Relaxed surfaces of SnZr3O8 (P1)

Miller indices refer to the conventional cell with roughly a = 5.2 Å, b = 5.2 Å, c = 5.3 Å, alpha = 90.0°, beta = 98.5°, gamma = 90.0°. A slab's termination, or an adsorbate's site, needn't be the most stable one. Unless it was free, the lattice is the bulk crystal's, which may come from another functional.

A (1-10) slab (48 O, 6 Sn and 18 Zr atoms), relaxed in r2SCAN with the first 24 atoms held:
72
Lattice="-4.8284 7.367 0 -6.021 -7.367 0 0 0 24.3784" pbc="T T F"
O -8.635 -0.879 9.811
O -3.21 -0.879 9.811
O -5.907 -0.707 9.981
O -5.311 6.66 9.981
Zr -7.061 -2.528 10.124
Zr -6.464 4.839 10.124
O -8.893 2.304 10.194
O -3.468 2.304 10.194
Zr -7.152 0.999 10.286
Zr -1.727 0.999 10.286
O -6.793 -4.588 10.505
O -6.197 2.779 10.505
O -5.392 -2.686 11.525
O -4.796 4.681 11.525
Zr -9.75 -0.945 11.697
Zr -4.325 -0.945 11.697
Sn -5.181 -4.678 11.831
O -8.117 -2.379 11.848
O -2.693 -2.379 11.848
Sn -4.584 2.689 11.831
O -8.129 0.491 12.023
O -2.704 0.491 12.023
O -6.063 -6.545 12.068
O -5.467 0.822 12.068
O -7.8 2.805 6.309
O -2.375 2.805 6.309
O -5.835 -4.439 6.473
O -5.238 2.929 6.474
O -8.735 -1.523 6.697
O -3.31 -1.521 6.695
O -6.111 -0.849 6.666
Zr -6.415 1.253 6.708
Zr -0.99 1.255 6.708
O -5.513 6.517 6.668
Zr -7.146 -2.736 6.843
Zr -6.549 4.632 6.843
O -5.386 -6.371 7.981
Zr -4.271 -4.602 7.98
O -4.79 0.995 7.981
Zr -3.676 2.766 7.982
Sn -9.943 -0.998 8.19
Sn -4.517 -0.999 8.189
O -7.548 1.223 8.281
O -2.123 1.225 8.281
O -5.495 -2.806 8.421
O -4.899 4.56 8.423
O -8.094 -3.258 8.529
O -2.67 -3.257 8.529
O -3.878 -4.498 13.367
O -3.281 2.869 13.366
O -6.565 -4.54 13.628
O -5.969 2.828 13.627
O -9.392 -1.226 13.695
O -3.967 -1.225 13.695
Zr -7.14 1.034 13.78
Zr -1.716 1.033 13.78
Zr -7.865 -2.76 13.953
Zr -2.44 -2.76 13.954
O -6.78 -0.999 13.966
O -1.354 -0.999 13.967
Zr -4.98 -4.704 15.141
Zr -4.383 2.663 15.141
Sn -5.196 -1.298 15.223
Sn -4.599 6.069 15.224
O -6.012 -6.621 15.353
O -5.417 0.746 15.351
O -8.204 1.509 15.402
O -2.779 1.509 15.402
O -6.319 -2.943 15.569
O -3.79 -2.907 15.558
O -5.721 4.424 15.569
O -3.193 4.46 15.558

A (1-10) slab (48 O, 6 Sn and 18 Zr atoms), relaxed in r2SCAN with the first 24 atoms held:
72
Lattice="-4.8284 7.367 0 -6.021 -7.367 0 0 0 24.3784" pbc="T T F"
O -6.319 -2.943 6.309
O -3.79 -2.907 6.32
O -5.721 4.424 6.309
O -3.193 4.46 6.32
O -6.012 -6.621 6.526
O -5.417 0.746 6.527
O -8.204 1.509 6.477
O -2.779 1.509 6.476
Zr -4.98 -4.704 6.737
Sn -5.196 -1.298 6.656
Zr -4.383 2.663 6.737
Sn -4.599 6.069 6.655
Zr -7.865 -2.76 7.926
Zr -2.44 -2.76 7.925
O -6.78 -0.999 7.913
O -1.354 -0.999 7.911
Zr -7.14 1.034 8.098
Zr -1.716 1.033 8.098
O -9.392 -1.226 8.184
O -3.967 -1.225 8.184
O -6.565 -4.54 8.251
O -5.969 2.828 8.252
O -3.878 -4.498 8.512
O -3.281 2.869 8.512
O -6.058 -6.575 9.828
O -8.151 0.549 9.839
O -2.726 0.549 9.839
O -5.462 0.792 9.829
O -8.068 -2.385 9.981
O -2.643 -2.385 9.981
Sn -5.136 -4.734 10.111
Sn -4.54 2.633 10.111
Zr -9.715 -0.952 10.241
Zr -4.291 -0.952 10.241
O -5.337 -2.716 10.332
O -4.741 4.651 10.332
O -6.767 -4.596 11.352
O -6.171 2.771 11.352
Zr -7.115 0.988 11.534
Zr -1.69 0.988 11.534
Zr -7.011 -2.515 11.668
Zr -6.414 4.852 11.668
O -8.861 2.268 11.751
O -3.437 2.268 11.751
O -5.864 -0.718 11.92
O -5.268 6.649 11.92
O -8.595 -0.908 12.076
O -3.17 -0.908 12.076
O -8.012 -3.259 13.305
O -7.416 4.108 13.305
O -5.408 -2.836 13.432
O -4.812 4.531 13.431
O -7.42 1.219 13.563
O -1.995 1.219 13.563
Sn -9.87 -1.041 13.729
Sn -4.445 -1.042 13.729
Zr -4.18 -4.615 13.908
Zr -3.584 2.752 13.907
O -5.252 -6.414 13.951
O -4.655 0.953 13.951
Zr -7.057 -2.77 14.996
Zr -6.461 4.597 14.995
O -8.662 -1.58 15.205
O -3.237 -1.58 15.205
O -6.04 -0.88 15.198
Zr -6.325 1.228 15.154
Zr -0.901 1.229 15.154
O -5.444 6.486 15.198
O -5.751 -4.455 15.395
O -5.155 2.913 15.395
O -7.705 2.784 15.552
O -2.28 2.784 15.552

A (1-10) slab with H2O added as an adsorbate (2 H, 49 O, 6 Sn and 18 Zr atoms), relaxed in r2SCAN with the first 24 atoms held:
75
Lattice="-4.8284 7.367 0 -6.021 -7.367 0 0 0 24.3784" pbc="T T F"
O -6.319 -2.943 6.309
O -3.79 -2.907 6.32
O -5.721 4.424 6.309
O -3.193 4.46 6.32
O -6.012 -6.621 6.526
O -5.417 0.746 6.527
O -8.204 1.509 6.477
O -2.779 1.509 6.476
Zr -4.98 -4.704 6.737
Sn -5.196 -1.298 6.656
Zr -4.383 2.663 6.737
Sn -4.599 6.069 6.655
Zr -7.865 -2.76 7.926
Zr -2.44 -2.76 7.925
O -6.78 -0.999 7.913
O -1.354 -0.999 7.911
Zr -7.14 1.034 8.098
Zr -1.716 1.033 8.098
O -9.392 -1.226 8.184
O -3.967 -1.225 8.184
O -6.565 -4.54 8.251
O -5.969 2.828 8.252
O -3.878 -4.498 8.512
O -3.281 2.869 8.512
O -6.061 -6.572 9.83
O -8.136 0.538 9.845
O -2.729 0.558 9.834
O -5.455 0.793 9.83
O -8.064 -2.382 9.985
O -2.647 -2.385 9.973
Sn -5.149 -4.727 10.108
Sn -4.535 2.632 10.118
Zr -9.706 -0.943 10.232
Zr -4.297 -0.949 10.235
O -5.345 -2.714 10.332
O -4.73 4.655 10.333
O -6.173 2.775 11.343
O -6.782 -4.59 11.359
Zr -1.708 0.993 11.538
Zr -7.114 0.994 11.562
Zr -7.018 -2.514 11.681
O -8.865 2.249 11.733
Zr -6.415 4.856 11.651
O -3.449 2.261 11.772
O -5.861 -0.723 11.924
O -5.264 6.656 11.929
O -8.596 -0.903 12.084
O -3.168 -0.887 12.056
O -7.417 4.123 13.26
O -8.043 -3.198 13.357
O -5.39 -2.899 13.38
O -4.8 4.527 13.446
O -7.417 1.231 13.587
O -1.979 1.227 13.568
Sn -9.914 -1.033 13.679
Sn -4.46 -1.034 13.703
Zr -4.148 -4.624 13.874
O -10.072 0.946 13.967
O -4.632 0.936 14.045
Zr -3.616 2.721 13.961
Zr -6.941 -2.855 14.969
O -6.08 -0.981 15.04
Zr -6.487 4.591 14.983
O -3.224 -1.536 15.166
Zr -0.907 1.205 15.165
O -5.419 6.493 15.204
O -8.695 -1.542 15.273
Zr -6.383 1.234 15.275
O -5.727 -4.471 15.401
O -5.17 2.934 15.436
O -7.726 2.922 15.51
O -2.263 2.78 15.566
H -8.451 -0.778 15.861
O -7.568 0.433 16.764
H -8.104 1.122 17.17

A (1-10) slab with H2O added as an adsorbate (2 H, 49 O, 6 Sn and 18 Zr atoms), relaxed in r2SCAN with the first 24 atoms held:
75
Lattice="-4.8284 7.367 0 -6.021 -7.367 0 0 0 24.3784" pbc="T T F"
O -7.8 2.805 6.309
O -2.375 2.805 6.309
O -5.835 -4.439 6.473
O -5.238 2.929 6.474
O -8.735 -1.523 6.697
O -3.31 -1.521 6.695
O -6.111 -0.849 6.666
Zr -6.415 1.253 6.708
Zr -0.99 1.255 6.708
O -5.513 6.517 6.668
Zr -7.146 -2.736 6.843
Zr -6.549 4.632 6.843
O -5.386 -6.371 7.981
Zr -4.271 -4.602 7.98
O -4.79 0.995 7.981
Zr -3.676 2.766 7.982
Sn -9.943 -0.998 8.19
Sn -4.517 -0.999 8.189
O -7.548 1.223 8.281
O -2.123 1.225 8.281
O -5.495 -2.806 8.421
O -4.899 4.56 8.423
O -8.094 -3.258 8.529
O -2.67 -3.257 8.529
O -8.641 -0.907 9.795
O -3.231 -0.881 9.811
O -5.929 -0.715 9.964
O -5.332 6.667 9.961
O -8.922 2.279 10.113
O -3.496 2.285 10.134
Zr -7.088 -2.518 10.187
Zr -6.495 4.852 10.191
Zr -7.177 0.995 10.32
Zr -1.783 0.986 10.317
O -6.84 -4.604 10.489
O -6.24 2.783 10.497
O -5.404 -2.72 11.509
O -4.784 4.654 11.494
Zr -9.767 -0.937 11.613
Sn -5.213 -4.733 11.722
Zr -4.369 -0.949 11.653
Sn -4.612 2.649 11.753
O -8.096 -2.371 11.915
O -2.715 -2.35 11.888
O -8.2 0.544 12.009
O -5.511 0.819 12.038
O -6.145 -6.558 12.083
O -2.778 0.553 12.053
O -3.963 -4.519 13.298
O -3.368 2.83 13.403
O -6.071 2.957 13.544
O -6.677 -4.514 13.628
O -9.512 -1.228 13.617
O -4.147 -1.275 13.71
Zr -7.254 1.137 13.804
Zr -1.76 1.09 13.76
Zr -7.889 -2.69 14.006
Zr -2.556 -2.715 13.985
O -1.499 -0.925 14.026
O -6.918 -0.883 14.098
Zr -5.04 -4.65 15.096
Zr -4.608 2.818 15.073
O -5.555 1.01 15.217
Sn -4.655 6.153 15.188
Sn -5.287 -1.099 15.328
O -6.169 -6.578 15.354
O -8.39 1.372 15.364
O -3.719 -3.18 15.54
O -6.291 -2.866 15.515
O -2.913 1.503 15.519
O -3.255 4.55 15.55
O -5.783 4.498 15.58
H -3.098 0.777 16.152
O -4.099 -0.695 16.868
H -3.66 -1.533 17.073

A (1-10) slab with H2O added as an adsorbate (2 H, 49 O, 6 Sn and 18 Zr atoms), relaxed in r2SCAN with the first 24 atoms held:
75
Lattice="-4.8284 7.367 0 -6.021 -7.367 0 0 0 24.3784" pbc="T T F"
O -7.8 2.805 6.309
O -2.375 2.805 6.309
O -5.835 -4.439 6.473
O -5.238 2.929 6.474
O -8.735 -1.523 6.697
O -3.31 -1.521 6.695
O -6.111 -0.849 6.666
Zr -6.415 1.253 6.708
Zr -0.99 1.255 6.708
O -5.513 6.517 6.668
Zr -7.146 -2.736 6.843
Zr -6.549 4.632 6.843
O -5.386 -6.371 7.981
Zr -4.271 -4.602 7.98
O -4.79 0.995 7.981
Zr -3.676 2.766 7.982
Sn -9.943 -0.998 8.19
Sn -4.517 -0.999 8.189
O -7.548 1.223 8.281
O -2.123 1.225 8.281
O -5.495 -2.806 8.421
O -4.899 4.56 8.423
O -8.094 -3.258 8.529
O -2.67 -3.257 8.529
O -8.662 -0.894 9.814
O -3.242 -0.905 9.805
O -5.942 -0.689 9.989
O -5.348 6.634 9.954
O -8.91 2.31 10.122
O -3.481 2.293 10.115
Zr -7.106 -2.51 10.192
Zr -6.506 4.838 10.199
Zr -7.194 1.02 10.342
Zr -1.751 0.99 10.301
O -6.832 -4.585 10.463
O -6.211 2.78 10.516
O -5.439 -2.697 11.526
Zr -9.795 -0.934 11.63
Zr -4.387 -0.924 11.623
O -4.834 4.652 11.565
Sn -5.223 -4.71 11.725
Sn -4.553 2.648 11.751
O -8.185 -2.432 11.887
O -2.771 -2.43 11.884
O -6.119 -6.55 11.991
O -2.788 0.519 11.983
O -8.197 0.561 12.036
O -5.522 0.868 12.113
O -3.984 -4.512 13.33
O -3.341 2.774 13.36
O -6.686 -4.55 13.556
O -4.08 -1.208 13.66
O -9.449 -1.136 13.662
Zr -1.813 1.032 13.743
O -1.371 -1.051 13.759
Zr -2.584 -2.718 13.949
O -6.916 -1.032 13.915
Zr -7.256 1.046 13.87
Zr -8.063 -2.793 13.952
O -6.122 2.899 13.971
Zr -5.153 -4.711 15.064
Sn -4.724 6.163 15.148
Sn -5.365 -1.383 15.159
O -6.188 -6.571 15.273
Zr -4.472 2.425 15.327
O -5.6 0.607 15.39
O -2.892 1.268 15.386
O -8.414 1.442 15.41
O -3.578 4.445 15.428
O -6.551 -2.993 15.543
O -4.001 -2.95 15.513
O -6.26 5.152 15.966
H -6.016 4.427 16.594
O -5.268 2.956 17.115
H -5.867 2.349 17.555

A (1-10) slab with H2O added as an adsorbate (2 H, 49 O, 6 Sn and 18 Zr atoms), relaxed in r2SCAN with the first 24 atoms held:
75
Lattice="-4.8284 7.367 0 -6.021 -7.367 0 0 0 24.3784" pbc="T T F"
O -7.8 2.805 6.309
O -2.375 2.805 6.309
O -5.835 -4.439 6.473
O -5.238 2.929 6.474
O -8.735 -1.523 6.697
O -3.31 -1.521 6.695
O -6.111 -0.849 6.666
Zr -6.415 1.253 6.708
Zr -0.99 1.255 6.708
O -5.513 6.517 6.668
Zr -7.146 -2.736 6.843
Zr -6.549 4.632 6.843
O -5.386 -6.371 7.981
Zr -4.271 -4.602 7.98
O -4.79 0.995 7.981
Zr -3.676 2.766 7.982
Sn -9.943 -0.998 8.19
Sn -4.517 -0.999 8.189
O -7.548 1.223 8.281
O -2.123 1.225 8.281
O -5.495 -2.806 8.421
O -4.899 4.56 8.423
O -8.094 -3.258 8.529
O -2.67 -3.257 8.529
O -8.656 -0.881 9.812
O -3.215 -0.906 9.794
O -5.928 -0.7 9.96
O -5.331 6.652 9.963
O -8.921 2.283 10.133
O -3.499 2.279 10.114
Zr -7.091 -2.516 10.19
Zr -6.49 4.849 10.186
Zr -7.208 0.986 10.316
Zr -1.752 0.995 10.319
O -6.837 -4.584 10.499
O -6.244 2.762 10.49
O -5.378 -2.714 11.49
O -4.807 4.648 11.508
Zr -4.341 -0.937 11.612
Zr -9.793 -0.949 11.653
Sn -4.617 2.635 11.723
Sn -5.208 -4.718 11.753
O -2.669 -2.371 11.914
O -8.137 -2.349 11.889
O -6.106 -6.548 12.039
O -2.775 0.545 12.009
O -8.202 0.553 12.054
O -5.548 0.809 12.084
O -3.363 2.85 13.297
O -3.96 -4.535 13.401
O -6.663 -4.408 13.542
O -4.087 -1.232 13.614
O -6.074 2.855 13.623
O -9.572 -1.279 13.712
Zr -7.178 1.09 13.756
Zr -1.827 1.139 13.802
Zr -7.978 -2.714 13.987
Zr -2.461 -2.691 14.005
O -6.921 -0.924 14.025
O -1.494 -0.881 14.096
Zr -5.2 -4.545 15.072
Zr -4.439 2.719 15.095
O -6.147 -6.354 15.216
Sn -5.247 -1.212 15.187
Sn -4.694 6.274 15.325
O -5.571 0.79 15.352
O -2.963 1.368 15.361
O -3.847 -2.818 15.55
O -8.33 1.515 15.518
O -3.113 4.176 15.542
O -5.69 4.501 15.511
O -6.375 -2.866 15.579
H -8.497 0.798 16.161
O -9.534 -0.71 16.872
H -9.098 -1.551 17.069

A (1-10) slab with H2O added as an adsorbate (2 H, 49 O, 6 Sn and 18 Zr atoms), relaxed in r2SCAN with the first 24 atoms held:
75
Lattice="-4.8284 7.367 0 -6.021 -7.367 0 0 0 24.3784" pbc="T T F"
O -6.319 -2.943 6.309
O -3.79 -2.907 6.32
O -5.721 4.424 6.309
O -3.193 4.46 6.32
O -6.012 -6.621 6.526
O -5.417 0.746 6.527
O -8.204 1.509 6.477
O -2.779 1.509 6.476
Zr -4.98 -4.704 6.737
Sn -5.196 -1.298 6.656
Zr -4.383 2.663 6.737
Sn -4.599 6.069 6.655
Zr -7.865 -2.76 7.926
Zr -2.44 -2.76 7.925
O -6.78 -0.999 7.913
O -1.354 -0.999 7.911
Zr -7.14 1.034 8.098
Zr -1.716 1.033 8.098
O -9.392 -1.226 8.184
O -3.967 -1.225 8.184
O -6.565 -4.54 8.251
O -5.969 2.828 8.252
O -3.878 -4.498 8.512
O -3.281 2.869 8.512
O -6.06 -6.572 9.83
O -8.136 0.538 9.846
O -2.729 0.557 9.834
O -5.455 0.794 9.83
O -8.064 -2.383 9.984
O -2.648 -2.386 9.973
Sn -5.148 -4.728 10.108
Sn -4.536 2.632 10.118
Zr -9.706 -0.943 10.23
Zr -4.298 -0.949 10.235
O -5.345 -2.715 10.332
O -4.73 4.656 10.332
O -6.172 2.775 11.345
O -6.782 -4.59 11.359
Zr -1.709 0.995 11.538
Zr -7.114 0.995 11.565
Zr -6.416 4.856 11.65
Zr -7.018 -2.514 11.68
O -8.864 2.25 11.733
O -3.448 2.264 11.771
O -5.863 -0.724 11.922
O -5.265 6.655 11.929
O -8.597 -0.905 12.082
O -3.171 -0.887 12.055
O -7.419 4.125 13.26
O -8.042 -3.196 13.359
O -5.389 -2.898 13.38
O -4.8 4.525 13.443
O -7.418 1.231 13.59
O -1.98 1.226 13.567
Sn -9.917 -1.035 13.673
Sn -4.459 -1.034 13.704
Zr -4.147 -4.628 13.876
O -10.074 0.944 13.964
O -4.633 0.937 14.042
Zr -3.615 2.721 13.962
Zr -6.938 -2.855 14.97
O -6.077 -0.982 15.042
Zr -6.486 4.593 14.981
O -3.219 -1.53 15.165
Zr -0.906 1.203 15.164
O -5.416 6.491 15.204
O -8.699 -1.543 15.27
Zr -6.379 1.234 15.282
O -5.727 -4.474 15.399
O -5.167 2.936 15.437
O -7.725 2.924 15.509
O -2.263 2.779 15.566
H -8.481 -0.782 15.862
O -7.538 0.438 16.791
H -8.064 1.112 17.233

A (1-10) slab (48 O, 6 Sn and 18 Zr atoms), relaxed in r2SCAN with the first 24 atoms held:
72
Lattice="-4.8284 7.367 0 -6.021 -7.367 0 0 0 24.3784" pbc="T T F"
O -7.8 2.805 6.309
O -2.375 2.805 6.309
O -5.835 -4.439 6.473
O -5.238 2.929 6.474
O -8.735 -1.523 6.697
O -3.31 -1.521 6.695
O -6.111 -0.849 6.666
Zr -6.415 1.253 6.708
Zr -0.99 1.255 6.708
O -5.513 6.517 6.668
Zr -7.146 -2.736 6.843
Zr -6.549 4.632 6.843
O -5.386 -6.371 7.981
Zr -4.271 -4.602 7.98
O -4.79 0.995 7.981
Zr -3.676 2.766 7.982
Sn -9.943 -0.998 8.19
Sn -4.517 -0.999 8.189
O -7.548 1.223 8.281
O -2.123 1.225 8.281
O -5.495 -2.806 8.421
O -4.899 4.56 8.423
O -8.094 -3.258 8.529
O -2.67 -3.257 8.529
O -8.644 -0.891 9.805
O -3.22 -0.89 9.804
O -5.931 -0.709 9.95
O -5.335 6.658 9.95
O -8.924 2.284 10.123
O -3.5 2.284 10.123
Zr -7.086 -2.517 10.184
Zr -6.49 4.85 10.184
Zr -7.197 0.992 10.33
Zr -1.772 0.993 10.33
O -6.843 -4.592 10.492
O -6.246 2.775 10.491
O -5.397 -2.715 11.499
O -4.801 4.652 11.499
Zr -9.785 -0.937 11.612
Zr -4.361 -0.936 11.612
Sn -5.22 -4.732 11.735
Sn -4.624 2.635 11.735
O -8.112 -2.37 11.903
O -2.688 -2.37 11.903
O -6.131 -6.564 12.035
O -8.218 0.575 12.048
O -2.793 0.575 12.048
O -5.535 0.803 12.035
O -3.998 -4.483 13.348
O -3.402 2.885 13.348
O -6.677 -4.528 13.613
O -9.529 -1.239 13.63
O -4.104 -1.239 13.63
O -6.081 2.839 13.613
Zr -7.248 1.089 13.832
Zr -1.823 1.088 13.832
Zr -7.963 -2.746 13.977
Zr -2.539 -2.746 13.977
O -1.514 -0.95 14.038
O -6.939 -0.95 14.038
Zr -5.103 -4.661 15.115
Zr -4.507 2.706 15.114
Sn -5.29 -1.269 15.189
Sn -4.694 6.098 15.19
O -6.093 -6.586 15.329
O -5.497 0.782 15.329
O -8.298 1.585 15.432
O -2.873 1.584 15.432
O -6.409 -2.929 15.552
O -3.896 -2.854 15.561
O -5.813 4.437 15.553
O -3.3 4.514 15.561
